Relaxed structures from a DFT study of a vacancy of Se beside a vacancy of Se in the same plane in free-standing monolayer GeSe (puckered)

They can include metastable forms and reference structures, such as a clean host or a free molecule. Learned potentials proposed many of the starting structures, and made any amorphous part.

A slab (Ge50Se48, charge -2), relaxed in r2SCAN+rVV10:
98
Lattice="18.8253 0 0 0 23.1651 0 0 0 19" pbc="T T F"
Ge 7.751 22.9 7.822
Ge 4.294 23.151 7.838
Se 5.629 2.919 7.928
Se 5.877 21.165 7.86
Ge 3.597 4.421 7.956
Ge 7.468 4.65 8.009
Se 1.786 2.626 8.11
Se 9.382 2.936 8.104
Ge 11.257 4.671 8.109
Ge 7.602 18.459 8.149
Ge 11.461 22.963 8.121
Ge 18.79 4.391 8.164
Ge 15.071 4.597 8.215
Ge 3.702 9.224 8.195
Ge 7.456 9.284 8.181
Ge 11.288 9.325 8.235
Ge 3.719 13.905 8.223
Ge 7.506 13.878 8.18
Se 5.636 16.812 8.245
Ge 11.361 18.387 8.201
Ge 3.756 18.574 8.166
Se 9.62 21.204 8.156
Se 13.114 2.947 8.298
Se 5.59 7.521 8.279
Se 9.382 7.613 8.298
Ge 18.807 9.227 8.277
Ge 15.088 9.257 8.292
Se 5.587 12.175 8.323
Se 9.403 12.166 8.31
Ge 0.007 13.921 8.34
Ge 11.329 13.938 8.302
Se 9.445 16.672 8.304
Se 13.268 16.689 8.322
Se 1.837 7.501 8.35
Se 16.941 7.499 8.411
Se 13.162 7.58 8.359
Se 1.86 12.168 8.408
Se 13.254 12.227 8.44
Ge 15.129 13.967 8.379
Se 1.841 16.903 8.441
Ge 0.06 18.758 8.427
Ge 15.053 23.147 8.352
Se 16.848 2.804 8.478
Se 16.966 12.189 8.498
Se 17.098 16.925 8.544
Ge 15.123 18.555 8.472
Se 13.313 21.264 8.499
Se 2.171 21.985 8.562
Se 17.183 21.862 8.725
Ge 1.893 0.882 10.019
Ge 5.094 1.419 9.959
Se 7.485 0.41 10.201
Ge 5.743 20.952 10.346
Ge 18.358 0.205 10.415
Se 3.725 4.974 10.429
Se 11.184 0.569 10.503
Ge 9.23 2.22 10.513
Se 7.464 5.126 10.484
Se 0.014 5.048 10.606
Se 11.199 5.232 10.574
Se 7.486 9.861 10.631
Se 7.488 14.467 10.619
Se 7.564 19.109 10.579
Se 3.904 19.188 10.564
Ge 9.485 20.763 10.641
Se 14.999 5.196 10.663
Ge 5.524 6.752 10.689
Ge 9.287 6.905 10.724
Se 0.015 9.81 10.737
Se 3.754 9.811 10.65
Se 15.063 9.824 10.748
Se 11.274 9.896 10.688
Se 3.777 14.532 10.661
Se 11.31 14.464 10.725
Ge 5.665 16.255 10.709
Se 11.275 18.948 10.656
Se 14.83 0.658 10.757
Ge 12.98 2.359 10.751
Ge 1.917 6.722 10.762
Ge 16.985 6.801 10.837
Ge 13.119 6.927 10.79
Ge 1.894 11.536 10.849
Ge 5.601 11.566 10.774
Ge 9.368 11.619 10.758
Se 0.076 14.505 10.785
Se 15.148 14.595 10.821
Ge 9.419 16.16 10.768
Ge 13.258 16.359 10.811
Ge 16.855 2.148 10.948
Ge 16.965 11.533 10.923
Ge 13.191 11.588 10.87
Ge 1.925 16.267 10.871
Se 15.007 18.831 10.898
Se 0.235 19.449 10.859
Ge 13.227 20.589 10.947
Ge 2.169 21.063 10.91
Ge 17.05 16.285 10.967
Ge 17.243 21.231 11.178

A slab (Ge50Se48), relaxed in r2SCAN+rVV10:
98
Lattice="18.8253 0 0 0 23.1651 0 0 0 19" pbc="T T F"
Ge 1.882 0.572 7.222
Se 1.886 3.103 7.263
Ge 3.852 4.632 7.607
Ge 18.741 4.627 7.61
Ge 11.295 4.427 7.796
Ge 15.104 4.447 7.765
Ge 7.489 4.451 7.765
Ge 11.296 9.127 7.833
Ge 7.566 9.195 7.846
Ge 15.025 9.194 7.846
Ge 3.788 9.26 7.819
Ge 18.802 9.259 7.819
Se 9.377 2.708 7.94
Se 13.213 2.707 7.941
Se 5.568 2.758 7.856
Se 17.025 2.752 7.859
Se 1.883 7.549 7.869
Se 5.661 7.511 7.936
Se 16.93 7.51 7.936
Ge 7.553 13.906 7.946
Ge 11.295 13.936 7.932
Ge 15.037 13.907 7.947
Se 9.409 7.407 7.961
Se 13.182 7.406 7.961
Ge 3.785 13.895 8.022
Ge 18.805 13.895 8.023
Ge 7.323 23.105 7.982
Ge 11.295 23.135 7.975
Ge 15.267 23.103 7.984
Se 1.882 12.177 8.078
Se 5.681 12.167 8.069
Se 9.441 12.187 8.065
Se 13.15 12.187 8.066
Se 16.909 12.167 8.07
Ge 7.433 18.665 8.094
Ge 11.294 18.713 8.074
Ge 15.156 18.665 8.096
Se 9.32 21.436 8.135
Se 13.268 21.435 8.136
Se 9.365 16.995 8.172
Se 13.223 16.994 8.172
Ge 0.102 18.524 8.214
Ge 3.661 18.525 8.213
Se 1.882 16.701 8.312
Se 5.595 16.87 8.251
Se 16.994 16.869 8.252
Se 5.191 21.597 8.318
Se 17.397 21.595 8.322
Ge 0.111 0.307 9.07
Ge 3.652 0.309 9.069
Se 0.057 5.098 10.103
Se 3.71 5.099 10.101
Se 7.472 5.042 10.206
Se 11.295 5.033 10.244
Se 15.119 5.041 10.207
Ge 5.213 2.039 10.273
Ge 17.378 2.036 10.276
Ge 1.884 6.853 10.302
Se 11.295 9.727 10.287
Se 3.779 9.776 10.295
Se 7.564 9.753 10.306
Se 15.026 9.753 10.307
Se 18.811 9.776 10.295
Se 7.349 0.606 10.385
Se 11.295 0.592 10.407
Se 15.24 0.605 10.387
Ge 9.326 2.299 10.426
Ge 13.264 2.299 10.427
Ge 5.59 6.79 10.366
Ge 9.378 6.753 10.396
Ge 13.212 6.752 10.396
Ge 17.001 6.789 10.366
Se 7.572 14.473 10.403
Se 15.018 14.473 10.404
Se 11.294 14.576 10.381
Ge 1.883 11.487 10.504
Ge 5.677 11.481 10.498
Ge 9.439 11.473 10.494
Ge 13.151 11.473 10.495
Ge 16.914 11.48 10.498
Se 3.801 14.37 10.507
Se 18.788 14.369 10.508
Se 7.435 19.275 10.541
Se 11.293 19.26 10.528
Se 15.152 19.272 10.544
Ge 9.396 16.268 10.59
Ge 13.193 16.268 10.59
Ge 9.371 20.989 10.603
Ge 13.217 20.987 10.605
Se 1.882 22.485 10.595
Ge 1.882 16.05 10.74
Ge 5.66 16.135 10.682
Ge 16.93 16.135 10.683
Se 3.788 18.991 10.701
Se 18.802 18.989 10.702
Ge 5.505 20.918 10.749
Ge 17.083 20.914 10.752
Ge 1.882 20.218 11.778

A slab (Ge50Se48), relaxed in HSE06:
98
Lattice="18.9911 0 0 0 23.0254 0 0 0 19" pbc="T T F"
Ge 1.899 0.587 7.215
Se 1.899 3.121 7.261
Ge 3.881 4.641 7.635
Ge 18.908 4.642 7.637
Ge 7.553 4.45 7.79
Ge 11.395 4.411 7.822
Ge 15.236 4.45 7.791
Se 9.455 2.694 7.938
Se 13.335 2.694 7.941
Se 5.619 2.765 7.87
Se 17.171 2.764 7.871
Se 1.899 7.522 7.888
Se 5.714 7.478 7.947
Se 17.075 7.479 7.946
Ge 11.394 9.09 7.865
Ge 3.824 9.231 7.858
Ge 7.637 9.158 7.881
Ge 15.152 9.16 7.881
Ge 18.966 9.231 7.857
Se 9.496 7.367 7.975
Se 13.294 7.368 7.975
Ge 7.623 13.831 7.979
Ge 15.166 13.83 7.978
Ge 11.394 13.857 7.959
Ge 7.37 22.984 8
Ge 11.394 23.013 7.986
Ge 15.417 22.981 7.998
Se 1.899 12.099 8.093
Se 5.735 12.09 8.087
Se 9.525 12.111 8.084
Se 13.263 12.11 8.084
Se 17.054 12.09 8.086
Ge 3.82 13.819 8.058
Ge 18.969 13.819 8.057
Ge 7.506 18.556 8.108
Ge 11.394 18.624 8.092
Ge 15.282 18.553 8.106
Se 9.397 21.316 8.124
Se 13.392 21.315 8.123
Se 9.452 16.894 8.18
Se 13.336 16.892 8.179
Ge 0.095 18.395 8.23
Ge 3.701 18.398 8.231
Se 1.899 16.575 8.316
Se 17.141 16.748 8.259
Se 5.647 16.752 8.26
Se 5.223 21.47 8.335
Se 17.561 21.463 8.331
Ge 0.115 0.309 9.071
Ge 3.676 0.313 9.079
Se 0.052 5.092 10.132
Se 3.745 5.092 10.13
Se 7.544 5.02 10.234
Se 15.245 5.022 10.235
Ge 5.261 2.046 10.282
Ge 17.529 2.042 10.282
Se 11.395 4.993 10.271
Ge 1.899 6.845 10.322
Se 3.816 9.72 10.335
Se 7.634 9.694 10.344
Se 11.394 9.668 10.321
Se 15.154 9.695 10.344
Se 18.974 9.721 10.335
Se 7.407 0.603 10.405
Se 11.394 0.594 10.421
Se 15.384 0.601 10.403
Ge 9.404 2.299 10.421
Ge 13.387 2.297 10.424
Ge 9.466 6.725 10.41
Ge 13.323 6.726 10.41
Ge 5.642 6.775 10.377
Ge 17.146 6.777 10.377
Se 7.644 14.385 10.435
Se 15.144 14.384 10.434
Se 11.394 14.491 10.407
Ge 1.9 11.434 10.522
Ge 5.73 11.425 10.518
Ge 9.523 11.415 10.516
Ge 13.265 11.416 10.516
Ge 17.059 11.426 10.517
Se 3.837 14.272 10.543
Se 18.952 14.272 10.542
Se 11.395 19.165 10.541
Ge 9.483 16.185 10.601
Ge 13.305 16.184 10.6
Se 7.503 19.159 10.553
Se 15.285 19.156 10.552
Ge 9.451 20.888 10.592
Ge 13.339 20.886 10.592
Se 1.893 22.344 10.592
Ge 1.899 15.954 10.748
Ge 5.711 16.045 10.695
Ge 17.077 16.044 10.693
Se 3.821 18.855 10.72
Se 18.964 18.852 10.719
Ge 5.558 20.789 10.758
Ge 17.231 20.785 10.756
Ge 1.896 20.08 11.785

A slab (Ge50Se48, charge +2), relaxed in HSE06:
98
Lattice="18.9911 0 0 0 23.0254 0 0 0 19" pbc="T T F"
Se 17.032 21.313 7.814
Ge 15.032 0.007 7.915
Se 1.982 2.797 7.934
Ge 0.065 4.506 7.93
Ge 0.055 18.318 7.923
Se 17.17 2.736 8.007
Ge 15.28 4.534 7.983
Ge 11.417 9.048 8.019
Ge 0.046 9.14 7.998
Ge 15.252 9.132 7.985
Ge 0.022 13.739 7.974
Ge 15.174 13.746 7.951
Ge 11.379 13.777 8.025
Ge 15.198 18.461 8.043
Ge 11.3 0.044 8.123
Se 13.324 2.868 8.145
Ge 3.834 4.536 8.143
Se 13.361 7.367 8.14
Se 17.145 7.409 8.136
Ge 3.827 9.127 8.082
Ge 7.601 9.094 8.104
Se 1.929 12.026 8.148
Se 13.263 12.033 8.131
Se 17.092 12.04 8.093
Ge 3.838 13.737 8.05
Ge 7.606 13.758 8.075
Se 17.088 16.704 8.135
Ge 3.765 18.453 8.098
Ge 11.338 18.525 8.134
Se 13.18 21.293 8.137
Ge 11.464 4.68 8.153
Se 9.48 7.297 8.2
Se 1.933 7.403 8.201
Se 5.734 12.011 8.221
Se 9.508 12.042 8.228
Se 1.949 16.641 8.17
Se 13.283 16.803 8.207
Ge 7.505 18.527 8.177
Se 5.715 7.381 8.289
Se 5.64 16.761 8.303
Se 9.411 16.823 8.276
Ge 7.647 0.216 8.401
Se 9.54 2.952 8.366
Ge 7.662 4.646 8.381
Se 9.388 21.357 8.376
Se 5.614 2.729 8.546
Se 5.433 21.905 8.724
Se 1.505 22.096 8.945
Ge 18.219 22.74 9.468
Ge 4.49 0.86 9.838
Ge 2.019 1.386 9.988
Ge 17.171 20.564 10.221
Se 15.221 0.507 10.392
Ge 17.286 2.012 10.379
Se 0.048 5.008 10.396
Se 15.314 5.044 10.444
Se 15.221 9.73 10.442
Se 15.178 14.339 10.419
Se 18.982 14.317 10.45
Se 18.978 18.928 10.431
Se 11.43 9.647 10.47
Se 0.001 9.747 10.453
Se 3.799 9.728 10.536
Se 3.791 14.312 10.528
Se 7.59 14.38 10.537
Se 11.394 14.428 10.487
Se 15.254 19.143 10.548
Se 11.507 0.607 10.58
Ge 13.4 2.342 10.602
Se 3.754 5.103 10.584
Se 11.514 5.195 10.615
Ge 17.203 6.775 10.589
Ge 13.468 6.862 10.618
Se 7.636 9.691 10.557
Ge 13.312 11.419 10.588
Ge 1.894 11.463 10.62
Ge 17.107 11.474 10.565
Ge 1.894 16.014 10.639
Ge 17.084 16.024 10.605
Ge 13.312 16.096 10.644
Se 3.694 19.117 10.582
Se 11.401 19.059 10.607
Ge 13.221 20.877 10.618
Ge 1.856 6.812 10.661
Ge 9.59 6.941 10.703
Ge 5.717 11.428 10.684
Ge 9.547 11.399 10.68
Ge 5.668 16.057 10.749
Ge 9.472 16.125 10.712
Se 7.479 19.094 10.657
Ge 9.729 2.439 10.846
Se 7.651 5.203 10.785
Ge 5.635 6.875 10.765
Ge 9.459 20.766 10.824
Se 7.872 0.696 10.881
Ge 5.619 20.779 11.025
Ge 1.755 20.639 11.111
Ge 5.993 2.307 11.186

A slab (Ge50Se48, charge +1, net moment 1 μB), relaxed in HSE06:
98
Lattice="18.9911 0 0 0 23.0254 0 0 0 19" pbc="T T F"
Se 1.975 2.81 7.882
Ge 0.032 4.5 7.893
Se 17.143 2.751 7.993
Ge 15.27 4.542 7.976
Ge 3.8 9.138 8.03
Ge 11.4 9.102 7.986
Ge 0.02 9.169 7.962
Ge 15.232 9.179 7.957
Ge -0.001 13.808 7.998
Ge 3.791 13.761 8.027
Ge 7.544 13.753 8.036
Ge 11.32 13.803 8.022
Ge 15.15 13.827 7.987
Ge 3.833 4.532 8.086
Ge 11.486 4.675 8.137
Se 1.901 7.421 8.139
Se 13.342 7.423 8.106
Se 17.118 7.446 8.096
Ge 7.577 9.116 8.053
Se 1.887 12.056 8.115
Se 13.243 12.094 8.102
Se 17.069 12.108 8.082
Se 13.178 16.684 8.138
Ge 11.274 18.437 8.142
Ge 18.972 18.434 8.097
Ge 15.062 22.914 8.093
Se 13.332 2.873 8.183
Se 9.475 7.344 8.151
Se 5.692 7.392 8.219
Se 5.67 12.009 8.157
Se 9.447 12.037 8.153
Se 1.893 16.734 8.249
Se 17.074 16.725 8.183
Se 9.328 16.76 8.243
Ge 15.099 18.415 8.172
Ge 3.727 18.51 8.15
Ge 7.461 18.506 8.186
Se 16.941 21.184 8.241
Ge 11.373 22.998 8.219
Ge 7.684 4.628 8.326
Se 5.586 16.774 8.297
Se 13.184 21.199 8.344
Ge 7.706 0.19 8.404
Se 9.568 2.949 8.366
Se 9.421 21.327 8.432
Se 5.634 2.739 8.479
Se 5.492 21.884 8.677
Se 1.528 22.087 8.682
Ge 18.351 22.635 9.666
Ge 4.521 0.843 9.751
Ge 2.037 1.285 9.856
Ge 17.382 1.975 10.348
Se 0.029 5.037 10.355
Se 15.295 5.109 10.429
Se 11.399 9.702 10.432
Se 15.197 9.78 10.41
Se 18.965 9.773 10.415
Se 15.251 0.573 10.512
Se 3.741 5.115 10.52
Ge 17.194 6.814 10.549
Se 3.763 9.728 10.481
Se 7.593 9.703 10.502
Ge 13.284 11.473 10.55
Ge 17.088 11.515 10.539
Se 3.757 14.304 10.504
Se 7.513 14.33 10.503
Se 18.97 14.339 10.473
Se 11.306 14.369 10.482
Se 15.146 14.377 10.454
Se 11.529 0.64 10.647
Ge 13.423 2.381 10.65
Se 11.501 5.25 10.587
Ge 1.843 6.826 10.595
Ge 13.453 6.918 10.583
Ge 9.57 6.976 10.648
Ge 5.673 11.433 10.617
Ge 9.493 11.435 10.604
Ge 1.871 11.479 10.577
Ge 13.226 16.104 10.589
Ge 17.062 16.067 10.628
Se 11.283 18.887 10.637
Se 18.965 18.986 10.585
Se 3.669 19.179 10.606
Se 7.64 5.227 10.718
Ge 5.62 6.887 10.689
Ge 1.878 16.037 10.688
Ge 5.622 16.039 10.727
Ge 9.397 16.066 10.68
Se 15.046 18.77 10.661
Se 7.443 19.062 10.666
Ge 16.986 20.558 10.745
Ge 13.205 20.573 10.801
Se 7.889 0.712 10.873
Ge 9.75 2.454 10.853
Ge 9.442 20.678 10.863
Ge 1.695 20.814 10.951
Ge 5.61 20.793 11
Ge 5.989 2.303 11.118

A slab (Ge50Se48, charge +1, net moment 1 μB), relaxed in HSE06:
98
Lattice="18.9911 0 0 0 23.0254 0 0 0 19" pbc="T T F"
Se 17.074 3.011 7.821
Ge 15.073 22.785 7.874
Se 1.928 2.712 8.046
Ge 0.103 4.559 7.982
Ge 15.187 4.734 8.035
Se 16.939 20.99 8.032
Ge 18.5 22.912 7.951
Se 13.329 2.946 8.136
Ge 3.781 4.445 8.232
Ge 11.446 4.695 8.203
Ge 11.36 9.131 8.204
Ge 0.046 9.169 8.179
Ge 15.229 9.191 8.155
Ge 0.013 13.764 8.2
Ge 11.324 13.756 8.246
Ge 15.157 13.766 8.186
Ge 0.015 18.338 8.161
Ge 15.122 18.319 8.186
Ge 3.749 18.432 8.248
Ge 11.377 22.97 8.174
Se 9.453 7.345 8.336
Se 13.309 7.464 8.269
Se 17.131 7.454 8.252
Ge 3.801 9.121 8.269
Ge 7.548 9.094 8.275
Se 13.241 12.039 8.323
Se 17.082 12.059 8.3
Ge 3.812 13.738 8.259
Ge 7.553 13.734 8.279
Se 17.088 16.642 8.295
Ge 11.311 18.379 8.262
Ge 7.496 18.458 8.327
Se 13.179 21.141 8.257
Ge 7.718 0.143 8.439
Se 9.552 2.935 8.407
Ge 7.646 4.591 8.433
Se 1.908 7.412 8.36
Se 5.674 7.358 8.425
Se 1.909 12.03 8.351
Se 5.687 11.989 8.416
Se 9.446 12.011 8.41
Se 1.93 16.641 8.375
Se 13.205 16.62 8.354
Se 9.362 16.712 8.432
Se 5.621 16.724 8.474
Se 9.447 21.288 8.453
Se 5.614 2.682 8.55
Se 1.649 21.907 8.639
Se 5.538 21.807 8.719
Ge 4.516 0.747 9.794
Ge 17.607 1.626 9.815
Ge 2 1.058 9.949
Se 15.365 0.529 10.256
Se 18.976 4.954 10.464
Se 15.263 5.103 10.519
Se 11.599 0.614 10.593
Ge 13.53 2.338 10.557
Se 15.202 9.731 10.621
Se 18.974 9.737 10.639
Se 15.165 14.337 10.646
Se 15.171 18.936 10.645
Se 18.947 18.955 10.612
Ge 17.03 20.678 10.562
Se 3.725 5.01 10.671
Se 11.5 5.178 10.674
Ge 17.189 6.772 10.689
Ge 13.421 6.889 10.734
Se 3.768 9.695 10.725
Se 7.584 9.654 10.734
Se 11.386 9.666 10.665
Se 3.771 14.308 10.727
Se 7.538 14.343 10.739
Se 11.331 14.35 10.706
Se 18.974 14.335 10.665
Se 11.362 18.95 10.724
Se 3.668 19.164 10.69
Ge 13.267 20.676 10.749
Se 7.632 5.131 10.843
Ge 1.819 6.714 10.795
Ge 9.557 6.887 10.815
Ge 1.879 11.446 10.813
Ge 13.285 11.425 10.773
Ge 17.093 11.472 10.76
Ge 1.884 16.043 10.84
Ge 13.25 16.059 10.811
Ge 17.067 16.056 10.767
Se 7.488 19.075 10.788
Se 7.917 0.655 10.906
Ge 9.787 2.401 10.876
Ge 5.603 6.781 10.878
Ge 5.679 11.396 10.873
Ge 9.478 11.388 10.859
Ge 5.638 16.048 10.922
Ge 9.43 16.07 10.882
Ge 9.491 20.719 10.907
Ge 1.688 20.753 10.956
Ge 5.629 20.792 11.067
Ge 5.98 2.203 11.179

A slab (Ge50Se48, net moment 2 μB), relaxed in HSE06:
98
Lattice="18.9911 0 0 0 23.0254 0 0 0 19" pbc="T T F"
Ge 7.773 22.78 7.929
Se 5.674 2.947 7.954
Ge 3.602 4.435 8.087
Ge 7.562 4.68 8.107
Se 5.893 20.998 8.066
Se 1.8 2.596 8.241
Se 9.455 2.919 8.174
Ge 11.374 4.64 8.212
Ge 4.334 22.919 8.217
Ge 11.475 22.926 8.193
Ge 18.96 4.378 8.313
Ge 15.205 4.558 8.337
Ge 3.746 9.167 8.284
Ge 7.548 9.188 8.262
Ge 11.391 9.194 8.312
Ge 3.782 13.785 8.309
Ge 7.609 13.801 8.3
Ge 7.669 18.327 8.258
Ge 3.791 18.378 8.252
Ge 11.482 18.36 8.304
Ge 0.059 18.473 8.345
Se 9.645 21.11 8.281
Ge 15.178 0.083 8.419
Se 13.246 2.886 8.38
Se 1.876 7.427 8.436
Se 5.649 7.449 8.355
Se 13.283 7.45 8.427
Se 9.466 7.479 8.372
Ge 15.216 9.15 8.359
Ge 18.981 9.146 8.351
Se 5.694 12.081 8.416
Se 9.525 12.089 8.433
Ge 11.449 13.807 8.359
Ge 15.24 13.779 8.381
Ge 18.987 13.77 8.369
Se 9.569 16.608 8.399
Se 5.697 16.661 8.359
Ge 15.282 18.481 8.433
Se 17.097 7.406 8.473
Se 17.105 12.03 8.518
Se 1.891 12.052 8.46
Se 13.338 12.062 8.501
Se 1.878 16.677 8.459
Se 13.422 16.686 8.454
Se 17.187 16.753 8.547
Se 13.387 21.239 8.469
Se 17.017 2.755 8.598
Se 2.162 21.834 8.58
Se 17.341 21.74 8.685
Ge 1.898 0.84 10.106
Ge 5.237 1.66 10.074
Se 7.497 0.474 10.316
Ge 18.437 0.234 10.359
Se 11.254 0.58 10.604
Ge 9.322 2.288 10.595
Se 3.775 4.946 10.551
Se 7.519 5.064 10.588
Ge 5.796 20.701 10.599
Se 0.02 5.024 10.742
Se 11.306 5.138 10.686
Se 3.805 9.738 10.744
Se 7.578 9.749 10.722
Se 7.639 18.94 10.711
Se 3.871 19.001 10.687
Ge 13.094 2.355 10.839
Se 15.143 5.132 10.781
Ge 5.59 6.732 10.777
Ge 9.384 6.832 10.812
Se 0.018 9.712 10.812
Se 11.375 9.739 10.775
Se 15.193 9.696 10.821
Se 0.037 14.352 10.828
Se 3.814 14.376 10.765
Se 7.604 14.386 10.751
Se 11.454 14.395 10.808
Se 15.258 14.402 10.833
Ge 5.711 16.112 10.834
Se 11.431 18.923 10.76
Se 0.174 19.187 10.788
Ge 9.558 20.67 10.771
Se 14.96 0.611 10.866
Ge 1.936 6.706 10.863
Ge 17.129 6.779 10.918
Ge 13.238 6.859 10.874
Ge 1.911 11.45 10.914
Ge 13.302 11.438 10.946
Ge 5.686 11.474 10.869
Ge 9.477 11.475 10.879
Ge 1.922 16.088 10.92
Ge 9.532 16.103 10.865
Ge 13.365 16.144 10.915
Se 15.268 19.022 10.875
Ge 13.327 20.685 10.928
Ge 2.097 20.824 10.948
Ge 17.105 11.421 10.967
Ge 17.16 16.105 10.991
Ge 16.941 2.156 11.071
Ge 17.266 20.869 11.053

A slab (Ge50Se48), relaxed in HSE06:
98
Lattice="18.9911 0 0 0 23.0254 0 0 0 19" pbc="T T F"
Se 17.144 2.846 7.947
Se 2.006 2.883 7.871
Ge 0.049 4.567 7.895
Ge 15.266 4.606 7.942
Ge 0.067 9.185 7.967
Ge 3.838 9.163 8.034
Ge 11.413 9.164 7.99
Ge 15.264 9.202 7.957
Ge 11.37 13.743 7.991
Ge 0.038 13.839 8.027
Ge 15.209 13.802 7.987
Ge 3.896 4.538 8.104
Ge 11.472 4.677 8.099
Se 1.948 7.438 8.132
Se 9.485 7.417 8.131
Se 13.352 7.471 8.076
Se 17.161 7.465 8.075
Ge 7.582 9.167 8.055
Se 9.477 12 8.101
Se 13.318 12.049 8.069
Se 1.925 12.098 8.138
Se 17.129 12.098 8.078
Ge 3.809 13.84 8.075
Ge 7.585 13.778 8.057
Se 13.235 16.61 8.132
Ge 7.56 18.384 8.137
Ge 11.338 18.351 8.113
Ge 0.015 18.494 8.13
Ge 15.079 22.903 8.12
Se 13.334 2.917 8.168
Se 5.717 7.417 8.221
Se 5.673 12.072 8.163
Se 9.435 16.642 8.196
Se 5.686 16.663 8.223
Se 17.127 16.738 8.201
Ge 15.126 18.376 8.194
Ge 11.39 22.979 8.223
Ge 7.66 4.559 8.298
Se 1.923 16.789 8.281
Ge 3.855 18.513 8.316
Ge 7.687 0.107 8.435
Se 9.574 2.923 8.354
Se 13.199 21.187 8.355
Se 16.908 21.167 8.421
Se 9.456 21.298 8.435
Se 1.441 22.261 8.397
Se 5.646 2.693 8.508
Se 5.508 21.78 8.772
Ge 18.387 22.713 9.677
Ge 4.53 0.752 9.79
Ge 2.055 1.256 9.762
Ge 17.393 1.994 10.292
Se 0.054 5.074 10.358
Se 15.298 5.161 10.397
Se 11.427 9.728 10.439
Se 0.022 9.777 10.421
Se 15.244 9.769 10.412
Se 15.236 0.633 10.506
Se 3.775 5.13 10.53
Se 11.496 5.285 10.538
Ge 17.21 6.848 10.529
Ge 13.451 6.957 10.546
Se 3.796 9.757 10.482
Se 7.603 9.753 10.499
Ge 13.33 11.473 10.524
Ge 17.133 11.513 10.531
Se 7.573 14.296 10.513
Se 11.367 14.256 10.451
Se 15.205 14.344 10.454
Se 0.009 14.355 10.492
Se 3.782 14.385 10.543
Se 11.549 0.65 10.641
Ge 13.419 2.419 10.638
Ge 1.878 6.846 10.587
Ge 9.57 6.995 10.614
Ge 1.908 11.501 10.586
Ge 5.693 11.483 10.614
Ge 9.517 11.48 10.561
Ge 9.474 15.982 10.645
Ge 13.254 16.023 10.584
Ge 17.096 16.066 10.634
Se 11.328 18.823 10.604
Se 7.579 18.925 10.614
Se 18.971 19.097 10.599
Se 7.656 5.226 10.676
Ge 5.657 6.893 10.685
Ge 1.899 16.112 10.709
Ge 5.682 16.12 10.68
Se 15.014 18.682 10.675
Se 3.833 18.9 10.74
Ge 9.756 2.44 10.844
Ge 13.22 20.511 10.8
Ge 9.486 20.586 10.848
Ge 1.227 21.302 10.803
Se 7.914 0.692 10.887
Ge 16.885 20.489 10.87
Ge 5.989 2.251 11.129
Ge 5.642 20.527 11.085

A slab (Ge50Se48, charge -1, net moment 1 μB), relaxed in HSE06:
98
Lattice="18.9911 0 0 0 23.0254 0 0 0 19" pbc="T T F"
Se 5.687 2.924 7.844
Ge 7.816 22.759 7.83
Ge 3.608 4.419 7.934
Ge 7.584 4.647 7.967
Se 5.919 21.006 7.972
Se 1.797 2.602 8.075
Se 9.484 2.898 8.056
Ge 18.932 4.364 8.141
Ge 11.401 4.618 8.071
Ge 3.736 9.153 8.141
Ge 7.54 9.203 8.127
Ge 11.555 22.826 8.139
Ge 4.349 22.925 8.147
Ge 15.21 4.539 8.185
Se 5.646 7.443 8.2
Se 9.475 7.515 8.225
Ge 11.394 9.236 8.179
Ge 15.216 9.179 8.232
Ge 18.967 9.151 8.219
Ge 3.753 13.77 8.193
Ge 7.57 13.755 8.156
Ge 7.653 18.282 8.151
Ge 11.442 18.262 8.197
Ge 3.798 18.398 8.186
Se 9.67 21.071 8.195
Se 13.251 2.871 8.27
Se 1.854 7.424 8.276
Se 17.085 7.419 8.332
Se 13.282 7.491 8.286
Se 1.869 12.042 8.341
Se 5.64 12.044 8.264
Se 9.484 12.049 8.252
Ge -0.001 13.798 8.296
Ge 11.421 13.817 8.259
Ge 15.247 13.845 8.322
Se 9.514 16.53 8.272
Se 5.676 16.641 8.251
Se 13.361 16.569 8.294
Se 13.36 12.107 8.372
Se 17.105 12.072 8.423
Se 1.87 16.734 8.422
Ge 0.063 18.566 8.383
Ge 15.215 22.981 8.357
Se 17.005 2.748 8.45
Se 17.231 16.78 8.508
Ge 15.231 18.424 8.462
Se 13.413 21.114 8.489
Se 2.172 21.854 8.495
Se 17.353 21.674 8.722
Ge 1.893 0.889 9.979
Ge 5.271 1.661 9.993
Se 7.538 0.468 10.205
Ge 18.522 0.134 10.428
Se 3.767 4.945 10.397
Se 7.536 5.075 10.438
Se 11.284 0.563 10.519
Ge 9.364 2.269 10.48
Se 11.316 5.163 10.534
Ge 5.833 20.691 10.504
Se 0.011 5.018 10.574
Se 15.139 5.144 10.627
Ge 5.59 6.727 10.615
Se 3.785 9.7 10.602
Se 7.56 9.743 10.582
Se 11.374 9.78 10.637
Se 3.802 14.348 10.649
Se 7.553 14.304 10.61
Se 7.641 18.899 10.6
Se 3.922 19.028 10.602
Ge 13.134 2.337 10.733
Ge 1.921 6.698 10.697
Ge 9.396 6.85 10.658
Ge 13.248 6.876 10.726
Se 0.006 9.702 10.683
Se 15.19 9.717 10.693
Ge 5.657 11.448 10.716
Ge 9.456 11.505 10.703
Se 11.399 14.314 10.694
Ge 9.5 16.001 10.742
Ge 5.702 16.066 10.716
Se 11.356 18.795 10.662
Ge 9.561 20.598 10.676
Se 14.992 0.613 10.763
Ge 17.125 6.772 10.769
Ge 1.904 11.425 10.786
Ge 13.3 11.478 10.808
Se 0.059 14.345 10.754
Se 15.266 14.448 10.774
Ge 13.362 16.207 10.783
Se 0.259 19.256 10.829
Ge 17.019 2.127 10.922
Ge 17.106 11.427 10.855
Ge 1.934 16.079 10.858
Ge 17.18 16.127 10.932
Se 15.109 18.677 10.896
Ge 13.328 20.443 10.938
Ge 2.139 20.898 10.887
Ge 17.404 21.001 11.17
